Relaxed structures: ZnTe/MgSe on Zn0.03Cd0.97S(001)

Each layer is strained to the substrate's lattice, and an alloy is one quasirandom cell.

Bulk ZnTe, strained in its (001) plane (ZnTe), relaxed in r2SCAN+rVV10:
{"group": "I-4m2", "cell": {"a": 4.135, "c": 6.344}, "sites": [["Te", "2d", 0, 0.5, 0.75], ["Zn", "2a", 0, 0, 0]]}

Bulk MgSe, strained in its (001) plane (MgSe), relaxed in r2SCAN+rVV10:
{"group": "I-4m2", "cell": {"a": 4.135, "c": 6.044}, "sites": [["Mg", "2d", 0, 0.5, 0.75], ["Se", "2b", 0, 0, 0.5]]}

A superlattice of the two layers (6 Mg, 6 Se, 6 Te and 6 Zn atoms), relaxed in r2SCAN:
24
Lattice="4.1352 0 0 0 4.1352 0 0 0 37.2016" pbc="T T T"
Zn 0 0 0.78
Te 2.068 0 2.368
Zn 2.068 2.068 3.956
Te 0 2.068 5.544
Zn 0 0 7.133
Te 2.068 0 8.719
Zn 2.068 2.068 10.306
Te 0 2.068 11.893
Zn 0 0 13.48
Te 2.068 0 15.068
Zn 2.068 2.068 16.656
Te 0 2.068 18.243
Mg 0 0 20.026
Se 2.068 0 21.537
Mg 2.068 2.068 23.046
Se 0 2.068 24.552
Mg 0 0 26.06
Se 2.068 0 27.567
Mg 2.068 2.068 29.076
Se 0 2.068 30.583
Mg 0 0 32.092
Se 2.068 0 33.598
Mg 2.068 2.068 35.105
Se 0 2.068 36.611
